Relaxed structures from a DFT study of interstitial H near the interface of amorphous HfO2 on amorphous InGa3Zn2O8

They can include metastable forms and reference structures, such as a clean host or a free molecule. Learned potentials proposed many of the starting structures, and made any amorphous part.

A periodic cell (Ga30HHf40In10O160Zn20, charge +1), relaxed in r2SCAN:
261
Lattice="11 0 0 0 11 0 0 0 25.96" pbc="T T T"
Ga 0.781 4.772 0.097
O 6.154 8.405 0.054
O 0.632 1.318 0.39
Ga 1.801 9.395 0.559
O 4.285 10.958 0.67
O 0.397 8.187 0.84
O 4.298 5.718 0.862
O 10.29 5.827 0.896
Zn 4.782 1.86 0.985
O 3.388 8.424 0.975
In 9.751 2.416 1.121
H 2.808 5.532 1.05
O 7.732 9.886 1.293
O 1.85 5.594 1.445
Zn 7.305 0.79 1.691
O 7.144 5.861 1.706
Zn 7.096 7.943 1.756
In 9.819 9.778 1.792
O 1.103 10.397 1.974
Ga 1.43 1.323 2.12
Zn 5.63 4.61 2.075
Ga 4.524 9.723 2.06
O 3.214 1.91 2.249
O 6.116 2.667 2.181
Ga 0.455 6.825 2.186
O 0.58 3.014 2.376
O 9.059 7.72 2.358
O 9.329 0.815 2.469
O 8.84 3.723 2.508
Ga 8.879 5.597 2.55
In 3.463 6.849 2.71
O 5.275 8.067 2.911
O 5.837 0.013 2.963
O 1.643 7.833 3.173
Zn 3.085 3.358 3.456
O 4.272 4.951 3.538
O 10.643 5.761 3.477
O 3.401 10.036 3.524
Zn 7.49 2.903 3.583
Ga 1.498 9.669 3.748
Zn 4.135 0.816 3.782
Ga 0.281 4.078 3.858
O 10.349 9.642 3.962
O 1.214 0.769 4.087
O 8.216 6.045 4.32
In 10.114 0.827 4.483
In 9.122 7.947 4.497
Ga 6.82 10.672 4.47
O 1.938 4.339 4.701
O 7.178 8.916 4.746
Ga 5.542 7.952 4.764
O 8.055 1.002 4.941
O 3.428 6.989 4.944
O 10.317 2.992 5.008
O 3.659 2.078 5.129
O 6.618 3.561 5.119
Ga 3.502 5.194 5.331
Ga 7.218 5.199 5.564
O 1.635 9.394 5.623
O 5.866 6.435 5.718
O 5.84 0.308 5.911
In 1.907 1.23 6.038
Zn 5.067 2.912 6.171
Ga 2.786 8.138 6.203
O 4.631 8.725 6.372
O 9.787 7.901 6.456
O 10.822 0.353 6.554
Zn 0.012 9.351 6.708
Ga 7.476 1.159 6.757
Ga 10.48 3.428 6.781
O 4.113 4.528 6.918
Ga 4.802 10.418 7.124
O 1.084 2.663 7.316
O 7.935 5.221 7.285
O 10.552 5.164 7.311
O 3.084 0.057 7.391
Zn 5.694 7.218 7.445
O 9.1 2.354 7.541
O 6.31 2.34 7.57
Ga 9.14 6.635 7.631
O 2.075 7.449 7.739
O 8.33 10.784 7.75
Ga 9.928 0.677 8.197
O 7.442 7.677 8.209
Zn 0.945 5.904 8.305
O 5.834 10.455 8.608
In 7.705 3.626 8.676
O 0.436 9.828 8.659
Ga 7.478 9.444 8.847
Ga 4.215 4.666 8.859
O 4.576 6.663 8.911
Ga 2.234 10.356 8.902
Zn 1.781 2.669 9.033
Zn 5.482 1.547 9.195
O 3.786 2.858 9.169
O 10.231 6.924 9.217
Ga 2.885 7.406 9.48
O 6.029 4.622 9.634
O 2.395 5.472 9.615
O 3.51 9.199 9.555
O 1.968 0.786 9.975
O 9.928 1.026 10.028
Ga 10.745 8.714 10.019
O 7.204 2.053 10.063
O 8.963 9.357 10.116
In 6.341 6.651 10.22
O 8.877 4.177 10.437
O 6.439 8.842 10.471
O 1.375 7.859 10.61
Ga 9.576 5.883 10.677
Ga 4.888 9.899 10.7
O 4.87 0.718 10.806
O 1.137 3.152 10.763
Ga 8.322 0.935 11.005
Zn 0.504 0.455 11.142
In 3.329 1.996 11.226
O 8.175 6.881 11.177
Ga 1.853 4.804 11.437
Zn 7.217 3.477 11.535
O 3.56 4.031 11.682
O 10.985 5.334 11.693
Ga 7.968 8.818 11.681
O 0.087 9.606 11.848
O 5.074 6.697 11.877
In 10.266 3.148 12.012
O 7.699 10.683 12.197
O 4.519 9.373 12.4
O 8.342 2.107 12.49
Ga 4.744 5.071 12.534
Ga 1.142 8.04 12.501
O 10.966 1.29 12.811
O 2.112 6.321 12.828
O 2.795 0.927 12.925
O 6.252 4.138 12.975
Zn 5.699 8.067 13.203
O 1.286 3.723 13.325
O 10.591 7.412 13.412
O 7.6 8.25 13.372
Zn 10.358 10.408 13.456
Zn 3.446 10.213 13.642
O 9.704 4.189 13.811
Hf 0.239 5.518 13.877
Hf 7.4 0.799 14.074
Hf 1.544 1.938 14.095
O 2.104 8.613 14.065
O 4.294 5.228 14.377
Zn 8.919 7.454 14.53
O 5.708 2.014 14.683
Hf 3.171 6.907 14.712
O 8.907 10.666 14.72
Hf 5.74 4.003 15.035
O 4.909 7.931 14.968
O 0.521 10.787 15.042
O 8.446 2.125 15.327
O 6.11 10.601 15.254
O 1.65 5.653 15.37
O 3.011 2.427 15.491
O 3.285 10.56 15.537
O 7.324 5.05 15.599
O 10.061 5.939 15.619
O 0.373 2.192 15.746
Hf 9.127 4.07 15.81
Hf 9.923 0.834 16.095
Hf 4.586 0.975 16.094
O 7.931 7.856 16.149
Hf 1.543 9.442 16.141
Hf 6.151 8.847 16.414
O 2.684 7.655 16.599
O 10.978 8.091 16.698
O 5.392 3.932 17.021
Hf 1.81 2.971 17.146
O 10.941 4.102 17.065
Hf 0.671 6.19 17.083
O 5.461 7.17 17.547
O 10.104 10.359 17.482
O 5.933 1.188 17.592
O 8.422 4.253 17.729
Hf 9.118 8.468 17.726
Hf 6.831 5.611 17.791
O 3.481 1.847 17.877
O 9.497 1.811 17.872
O 4.924 9.698 17.916
O 7.481 9.681 17.88
O 2.129 10.048 17.896
O 2.17 4.804 18.014
Hf 3.665 8.066 18.424
O 1.033 1.748 18.55
O 8.216 6.827 18.686
Hf 5.257 2.819 18.776
Hf 10.029 3.626 18.901
O 10.728 5.742 18.915
O 1.63 7.484 18.981
Hf 10.029 0.384 19.238
Hf 6.374 10.904 19.187
Hf 2.654 0.465 19.293
O 6.067 4.743 19.421
O 10.107 8.414 19.536
O 3.821 6.442 19.667
O 6.891 2.074 19.779
Hf 1.754 5.589 19.915
O 4.611 0.901 19.979
O 3.233 9.394 20.09
O 8.317 10.778 20.11
O 0.736 10.766 20.177
O 0.718 3.86 20.314
O 8.851 4.507 20.304
O 9.837 2.05 20.434
O 4.159 3.41 20.405
Hf 9.427 6.489 20.45
Hf 0.941 8.745 20.493
O 6.089 9.688 20.883
O 2.357 1.538 21.12
Hf 4.722 5.293 21.142
Hf 7.565 3.232 21.261
O 0.374 6.763 21.272
O 8 7.646 21.336
Hf 0.551 2.223 21.484
O 2.639 5.564 21.737
Hf 8.027 9.6 21.782
Hf 4.338 8.999 21.861
O 10.199 9.42 21.912
Hf 4.203 1.952 21.955
O 6.601 4.877 21.995
O 5.242 7.128 22.046
O 2.254 8.409 22.132
O 6.203 2.107 22.499
O 9.085 5.726 22.543
O 4.244 10.913 22.522
O 8.688 2.723 22.88
O 4.211 3.92 22.857
Hf 7.175 6.654 22.97
O 0.495 3.401 23.088
Hf 1.605 6.735 23.055
O 0.396 0.881 23.205
O 7.043 8.71 23.446
O 8.595 10.729 23.464
Hf 10.595 10.119 23.697
Hf 9.675 4.266 23.763
O 3.178 1.683 23.999
O 0.334 8.196 23.966
O 4.194 8.872 24.041
Hf 7.094 2.179 24.391
O 0.238 5.75 24.445
O 3.046 6.297 24.423
Hf 1.272 2.089 24.641
O 5.713 5.914 24.564
Hf 3.938 10.835 24.552
O 6.074 0.286 24.712
Hf 4.109 4.408 24.712
O 8.336 6.794 24.803
O 7.995 3.98 24.919
O 1.931 10.333 24.97
Hf 7.45 9.866 25.113
Hf 10.153 7.339 25.346
O 5.41 2.98 25.39
O 2.281 3.781 25.419
Hf 4.531 7.421 25.392
O 9.558 9.413 25.445
O 10.613 3.422 25.471
Zn 7.235 5.471 25.809
O 8.178 1.351 25.935

A periodic cell (Ga30HHf40In10O160Zn20, charge +1), relaxed in r2SCAN:
261
Lattice="11 0 0 0 11 0 0 0 25.96" pbc="T T T"
O 6.391 8.338 0.041
Ga 0.797 4.755 0.265
O 0.652 1.315 0.371
Ga 1.833 9.31 0.546
O 4.506 5.727 0.704
O 0.677 7.892 0.699
O 4.287 10.953 0.659
O 3.493 8.425 0.911
Zn 4.77 1.842 1.012
O 10.238 5.779 0.976
In 9.71 2.405 1.089
O 7.677 9.962 1.364
Zn 7.258 0.85 1.73
O 1.838 5.489 1.67
O 7.187 5.853 1.715
In 9.774 9.846 1.847
Zn 7.124 7.963 1.861
O 1.008 10.309 1.909
Ga 1.398 1.278 2.12
O 6.223 2.594 2.146
Zn 5.749 4.552 2.145
Ga 4.502 9.757 2.108
O 3.155 2.005 2.179
O 0.59 3.049 2.346
Ga 0.498 6.755 2.26
O 9.117 7.792 2.3
O 9.337 0.864 2.489
Ga 8.901 5.551 2.536
In 3.465 6.761 2.479
O 8.869 3.678 2.554
Zn 2.657 3.824 2.695
O 5.243 8.065 2.866
O 5.75 0.044 3.003
O 1.685 7.847 3.142
O 4.251 4.9 3.368
O 3.317 10.148 3.462
O 10.594 5.773 3.566
Zn 4.037 0.984 3.722
Zn 7.566 2.803 3.664
Ga 1.48 9.649 3.729
Ga 0.194 4.053 3.889
O 1.171 0.754 4.035
O 10.314 9.648 3.998
O 8.165 6.059 4.261
In 10.091 0.798 4.525
In 9.106 7.929 4.482
Ga 6.757 10.639 4.47
O 1.925 4.251 4.551
O 7.137 8.873 4.649
Ga 5.473 7.88 4.718
O 8.016 0.989 4.927
O 3.463 6.892 4.863
O 10.252 2.962 5.03
O 6.575 3.574 5.069
Ga 3.48 5.047 5.17
O 3.686 1.954 5.277
Ga 7.221 5.187 5.54
O 1.628 9.322 5.589
O 5.896 6.428 5.716
O 5.886 0.22 5.979
In 1.907 1.222 6.022
Ga 2.768 8.025 6.122
Zn 5.064 2.893 6.178
O 4.589 8.685 6.328
O 9.759 7.888 6.449
O 10.833 0.325 6.549
Zn 0.03 9.309 6.694
Ga 7.462 1.094 6.776
Ga 10.455 3.396 6.808
O 4.084 4.525 6.841
Ga 4.751 10.368 7.12
O 1.069 2.648 7.309
O 10.547 5.145 7.291
O 7.953 5.181 7.255
O 3.042 0.002 7.397
Zn 5.669 7.219 7.419
O 6.324 2.321 7.564
O 9.101 2.305 7.565
Ga 9.129 6.612 7.619
O 2.046 7.439 7.707
O 8.339 10.742 7.768
Ga 9.948 0.621 8.214
O 7.421 7.642 8.22
Zn 0.937 5.887 8.278
O 5.801 10.406 8.609
In 7.704 3.603 8.671
O 0.394 9.837 8.659
Ga 4.215 4.664 8.782
O 4.556 6.653 8.884
Ga 7.46 9.415 8.851
Ga 2.208 10.338 8.909
Zn 1.777 2.662 9.02
O 3.78 2.865 9.141
Zn 5.475 1.533 9.175
O 10.214 6.908 9.204
Ga 2.862 7.393 9.447
O 6.023 4.622 9.581
O 2.377 5.47 9.594
O 3.481 9.178 9.569
O 1.958 0.78 9.974
O 9.923 1.013 10.044
Ga 10.726 8.702 10.016
O 7.188 2.046 10.079
O 8.952 9.34 10.126
In 6.337 6.64 10.192
O 8.874 4.165 10.438
O 6.434 8.83 10.479
O 1.35 7.854 10.593
Ga 9.568 5.876 10.671
Ga 4.878 9.888 10.681
O 4.851 0.709 10.778
O 1.142 3.15 10.76
Ga 8.314 0.928 11.009
Zn 0.503 0.463 11.155
In 3.329 2.005 11.203
O 8.163 6.864 11.183
Ga 1.854 4.817 11.409
Zn 7.225 3.472 11.545
O 3.554 4.038 11.674
O 10.988 5.336 11.682
Ga 7.96 8.807 11.685
O 5.088 6.698 11.866
O 0.095 9.62 11.851
In 10.277 3.147 12.009
O 7.696 10.682 12.21
O 4.525 9.38 12.396
O 8.357 2.104 12.497
Ga 4.742 5.075 12.519
Ga 1.151 8.061 12.489
O 10.997 1.305 12.836
O 2.117 6.344 12.814
O 2.833 0.959 12.933
O 6.238 4.126 12.975
Zn 5.698 8.066 13.197
O 1.301 3.749 13.331
O 10.599 7.431 13.398
O 7.599 8.251 13.378
Zn 10.374 10.41 13.466
Zn 3.467 10.236 13.639
O 9.715 4.208 13.797
Hf 0.249 5.542 13.859
Hf 7.422 0.81 14.08
Hf 1.585 1.974 14.093
O 2.119 8.636 14.06
O 4.29 5.252 14.363
Zn 8.932 7.481 14.528
O 5.741 2.026 14.698
Hf 3.18 6.936 14.702
O 8.921 10.679 14.734
Hf 5.716 4.016 15.035
O 4.92 7.954 14.974
O 0.511 10.764 15.06
O 8.486 2.145 15.328
O 6.124 10.621 15.282
O 1.657 5.687 15.359
O 3.064 2.48 15.492
O 3.302 10.597 15.539
O 7.302 5.073 15.586
O 10.062 5.975 15.602
O 0.447 2.158 15.773
Hf 9.112 4.112 15.783
Hf 9.946 0.85 16.103
Hf 4.609 1.004 16.105
O 7.945 7.909 16.146
Hf 1.575 9.467 16.151
Hf 6.159 8.866 16.428
O 2.702 7.676 16.606
O 10.993 8.123 16.706
O 5.407 3.927 17.032
O 10.951 4.121 17.025
Hf 1.835 3.001 17.143
Hf 0.675 6.219 17.064
O 5.465 7.17 17.549
O 10.091 10.392 17.512
O 5.929 1.191 17.63
O 8.435 4.272 17.703
Hf 9.127 8.505 17.728
Hf 6.826 5.609 17.793
O 9.51 1.833 17.887
O 3.484 1.877 17.893
O 7.478 9.696 17.92
O 2.134 10.11 17.905
O 2.18 4.835 18.014
O 4.935 9.689 17.962
Hf 3.683 8.066 18.434
O 1.036 1.829 18.583
O 8.222 6.845 18.663
Hf 5.26 2.835 18.809
Hf 10.054 3.644 18.873
O 10.749 5.762 18.891
O 1.649 7.508 18.987
Hf 6.375 10.917 19.228
Hf 10.025 0.42 19.265
Hf 2.641 0.522 19.316
O 6.052 4.763 19.423
O 10.125 8.44 19.537
O 3.83 6.45 19.696
O 6.896 2.084 19.801
Hf 1.784 5.616 19.907
O 4.598 0.927 20.01
O 3.22 9.401 20.111
O 8.325 10.803 20.144
O 8.829 4.518 20.23
O 0.748 10.801 20.166
O 0.71 3.921 20.339
O 4.162 3.439 20.447
Hf 9.427 6.492 20.394
O 9.821 2.095 20.472
Hf 0.959 8.793 20.484
O 6.114 9.731 20.971
O 2.334 1.611 21.154
Hf 4.74 5.31 21.188
O 0.369 6.793 21.239
Hf 7.628 3.234 21.269
O 8.04 7.683 21.31
Hf 0.528 2.312 21.533
O 2.639 5.613 21.78
Hf 8.089 9.621 21.826
Hf 4.341 9.02 21.862
O 10.245 9.506 21.923
Hf 4.192 1.99 21.997
O 6.643 4.88 21.977
O 5.292 7.163 22.035
O 2.223 8.424 22.178
O 9.149 5.694 22.433
O 6.213 2.118 22.499
O 4.18 10.933 22.526
O 4.233 3.977 22.927
Hf 7.256 6.65 22.924
O 8.691 2.801 22.95
Hf 1.458 6.747 22.982
O 0.453 3.489 23.136
O 0.426 0.93 23.237
O 7.266 8.665 23.542
O 8.666 10.77 23.522
Hf 10.651 10.149 23.742
Hf 9.614 4.392 23.893
O 0.191 8.156 23.915
O 3.173 1.704 24.044
O 4.308 8.875 24.031
Hf 7.126 2.136 24.374
O 5.763 5.927 24.452
O 2.963 6.415 24.543
O 0.302 5.767 24.557
Hf 3.909 10.83 24.555
O 6.064 0.264 24.673
Hf 1.266 2.18 24.654
O 8.493 6.431 24.713
Hf 4.191 4.386 24.832
O 1.92 10.226 24.932
O 7.999 3.857 25.09
Hf 7.523 9.969 25.182
O 5.425 2.933 25.407
H 2.435 6.39 25.356
Hf 10.155 7.336 25.428
Hf 4.767 7.471 25.394
O 10.635 3.448 25.519
O 2.32 3.833 25.476
O 9.625 9.4 25.562
Zn 7.189 5.422 25.825
O 8.203 1.204 25.884

A periodic cell (Ga30HHf40In10O160Zn20, charge +1), relaxed in r2SCAN:
261
Lattice="11 0 0 0 11 0 0 0 25.96" pbc="T T T"
O 6.23 8.359 0.06
Ga 0.852 4.817 0.181
O 0.638 1.316 0.372
Ga 1.821 9.343 0.57
O 4.297 5.71 0.73
O 4.299 10.99 0.669
O 0.483 8.083 0.837
H 3.337 5.54 0.876
Zn 4.828 1.906 1.008
O 10.294 5.811 0.955
O 3.447 8.417 0.972
In 9.748 2.406 1.083
O 7.71 9.933 1.329
Zn 7.298 0.818 1.702
O 1.881 5.521 1.657
O 7.092 5.749 1.791
Zn 7.072 7.93 1.786
In 9.802 9.793 1.799
O 1.058 10.372 1.944
Ga 1.436 1.283 2.107
Ga 4.506 9.762 2.081
O 3.191 2.02 2.178
O 6.323 2.515 2.213
Ga 0.525 6.765 2.24
O 9.001 7.73 2.314
O 0.617 3.027 2.353
O 9.35 0.853 2.502
Ga 8.888 5.63 2.524
O 9.001 3.735 2.596
Zn 2.602 3.804 2.741
Zn 5.9 4.396 2.678
In 3.458 6.856 2.77
O 5.773 0 2.987
O 5.253 8.071 2.952
O 1.662 7.877 3.18
O 4.17 4.891 3.437
O 3.349 10.14 3.478
O 10.611 5.819 3.56
Zn 4.071 0.979 3.697
Zn 7.797 2.719 3.721
Ga 0.072 4.036 3.839
Ga 1.503 9.686 3.753
O 10.346 9.623 3.95
O 1.204 0.764 4.072
O 8.192 6.075 4.295
Ga 6.795 10.688 4.449
In 10.129 0.754 4.53
In 9.18 7.911 4.483
O 1.811 4.138 4.592
O 7.255 8.948 4.708
O 6.516 3.692 4.822
Ga 5.654 7.99 4.768
O 8.046 1.022 4.948
O 10.162 2.954 5.029
O 3.267 6.765 4.984
O 3.729 1.978 5.246
Ga 3.33 4.945 5.249
Ga 7.208 5.215 5.532
O 1.637 9.334 5.614
O 5.871 6.456 5.691
O 5.905 0.219 5.966
In 1.949 1.258 6.019
Zn 5.128 2.918 6.105
Ga 2.745 8.017 6.165
O 4.59 8.68 6.296
O 9.783 7.877 6.465
O 10.842 0.318 6.56
Zn 0.047 9.301 6.729
Ga 7.476 1.06 6.809
Ga 10.455 3.385 6.799
O 4.104 4.486 6.861
Ga 4.758 10.364 7.099
O 7.929 5.163 7.235
O 1.084 2.665 7.296
O 10.527 5.129 7.315
O 3.057 0.011 7.397
Zn 5.634 7.177 7.424
O 6.351 2.349 7.506
O 9.115 2.29 7.584
Ga 9.118 6.6 7.619
O 2.016 7.462 7.757
O 8.356 10.713 7.772
Ga 9.959 0.604 8.227
O 7.405 7.621 8.203
Zn 0.91 5.891 8.31
O 5.815 10.417 8.581
In 7.715 3.595 8.671
O 0.395 9.835 8.679
Ga 4.2 4.634 8.802
Ga 7.453 9.391 8.849
O 4.539 6.631 8.893
Ga 2.217 10.329 8.906
Zn 1.761 2.643 9.025
Zn 5.457 1.538 9.146
O 3.775 2.833 9.148
O 10.199 6.898 9.215
Ga 2.852 7.379 9.479
O 6.017 4.601 9.583
O 2.367 5.448 9.604
O 3.485 9.167 9.573
O 1.95 0.767 9.971
O 7.176 2.021 10.044
Ga 10.72 8.694 10.033
O 9.912 0.993 10.053
O 8.94 9.317 10.127
In 6.317 6.62 10.204
O 8.858 4.155 10.436
O 6.419 8.816 10.467
O 1.343 7.837 10.611
Ga 9.553 5.865 10.683
Ga 4.872 9.879 10.695
O 4.851 0.699 10.765
O 1.119 3.129 10.756
Ga 8.296 0.911 11.005
Zn 0.499 0.445 11.159
In 3.322 1.978 11.214
O 8.142 6.85 11.184
Ga 1.836 4.782 11.426
Zn 7.192 3.452 11.522
O 3.546 4.014 11.671
O 10.97 5.315 11.689
Ga 7.945 8.792 11.69
O 5.056 6.685 11.866
O 0.08 9.599 11.86
In 10.25 3.132 12.013
O 7.68 10.663 12.205
O 4.527 9.373 12.406
O 8.32 2.093 12.483
Ga 4.719 5.061 12.528
Ga 1.132 8.033 12.505
O 10.956 1.285 12.825
O 2.106 6.314 12.826
O 2.787 0.92 12.921
O 6.233 4.128 12.958
Zn 5.686 8.046 13.204
O 1.287 3.716 13.319
O 10.581 7.399 13.407
O 7.589 8.227 13.384
Zn 10.356 10.399 13.468
Zn 3.448 10.211 13.645
O 9.705 4.18 13.811
Hf 0.24 5.51 13.873
Hf 7.397 0.791 14.082
Hf 1.542 1.934 14.097
O 2.1 8.612 14.066
O 4.294 5.23 14.374
Zn 8.911 7.434 14.542
O 5.711 2.015 14.69
Hf 3.169 6.909 14.715
O 8.908 10.664 14.732
Hf 5.748 4.008 15.028
O 4.906 7.933 14.975
O 0.524 10.794 15.052
O 8.445 2.123 15.331
O 6.111 10.605 15.265
O 1.651 5.651 15.369
O 3.008 2.424 15.493
O 3.292 10.563 15.54
O 7.335 5.054 15.584
O 10.065 5.94 15.615
O 0.367 2.204 15.746
Hf 9.134 4.067 15.81
Hf 9.925 0.84 16.104
Hf 4.589 0.982 16.104
Hf 1.55 9.451 16.15
O 7.933 7.858 16.166
Hf 6.155 8.853 16.425
O 2.681 7.658 16.603
O 10.978 8.101 16.703
O 5.404 3.939 17.013
Hf 1.815 2.985 17.146
O 10.949 4.113 17.068
Hf 0.676 6.2 17.082
O 5.461 7.18 17.548
O 10.112 10.373 17.498
O 5.938 1.193 17.605
O 8.429 4.267 17.723
Hf 9.125 8.483 17.74
Hf 6.843 5.63 17.786
O 9.501 1.823 17.883
O 3.488 1.864 17.884
O 4.934 9.705 17.934
O 7.486 9.695 17.893
O 2.143 10.069 17.898
O 2.178 4.818 18.017
Hf 3.668 8.081 18.428
O 1.035 1.766 18.55
O 8.224 6.842 18.692
Hf 5.273 2.839 18.776
Hf 10.036 3.64 18.902
O 10.737 5.758 18.913
O 1.638 7.503 18.989
Hf 6.388 10.919 19.206
Hf 10.04 0.402 19.253
Hf 2.652 0.489 19.303
O 6.067 4.773 19.41
O 10.115 8.431 19.55
O 3.833 6.47 19.679
O 6.902 2.09 19.788
Hf 1.766 5.607 19.918
O 4.614 0.916 19.991
O 3.235 9.41 20.099
O 8.332 10.788 20.129
O 0.75 10.779 20.177
O 0.716 3.883 20.323
O 8.848 4.521 20.288
O 4.171 3.432 20.395
O 9.837 2.07 20.459
Hf 9.441 6.498 20.45
Hf 0.954 8.761 20.508
O 6.112 9.715 20.928
O 2.349 1.583 21.128
Hf 4.743 5.315 21.142
Hf 7.602 3.235 21.278
O 0.388 6.778 21.272
O 8.022 7.659 21.346
Hf 0.544 2.269 21.518
O 2.649 5.575 21.737
Hf 8.064 9.607 21.809
Hf 4.215 1.968 21.942
Hf 4.346 9.021 21.861
O 10.231 9.459 21.931
O 6.628 4.884 21.992
O 5.269 7.148 22.066
O 2.262 8.424 22.156
O 6.225 2.109 22.5
O 9.122 5.722 22.521
O 4.216 10.939 22.523
O 4.239 3.933 22.836
O 8.702 2.779 22.928
Hf 7.219 6.646 22.984
O 0.475 3.452 23.122
Hf 1.609 6.742 23.063
O 0.423 0.908 23.236
O 7.161 8.679 23.512
O 8.63 10.742 23.496
Hf 10.628 10.134 23.731
Hf 9.657 4.339 23.858
O 3.178 1.723 24.019
O 0.302 8.188 23.967
O 4.254 8.917 24.029
Hf 7.126 2.156 24.388
O 3.088 6.327 24.386
O 0.292 5.77 24.513
O 5.751 5.909 24.56
Hf 3.926 10.874 24.563
O 6.077 0.286 24.699
Hf 1.273 2.159 24.653
Hf 4.155 4.408 24.695
O 8.41 6.583 24.816
O 8.029 3.903 25.045
O 1.95 10.279 24.976
Hf 7.478 9.911 25.155
Hf 4.575 7.462 25.337
O 5.441 2.978 25.391
Hf 10.165 7.332 25.389
O 10.669 3.47 25.519
O 2.333 3.822 25.468
O 9.58 9.399 25.501
O 8.234 1.264 25.891
Zn 7.169 5.386 25.884
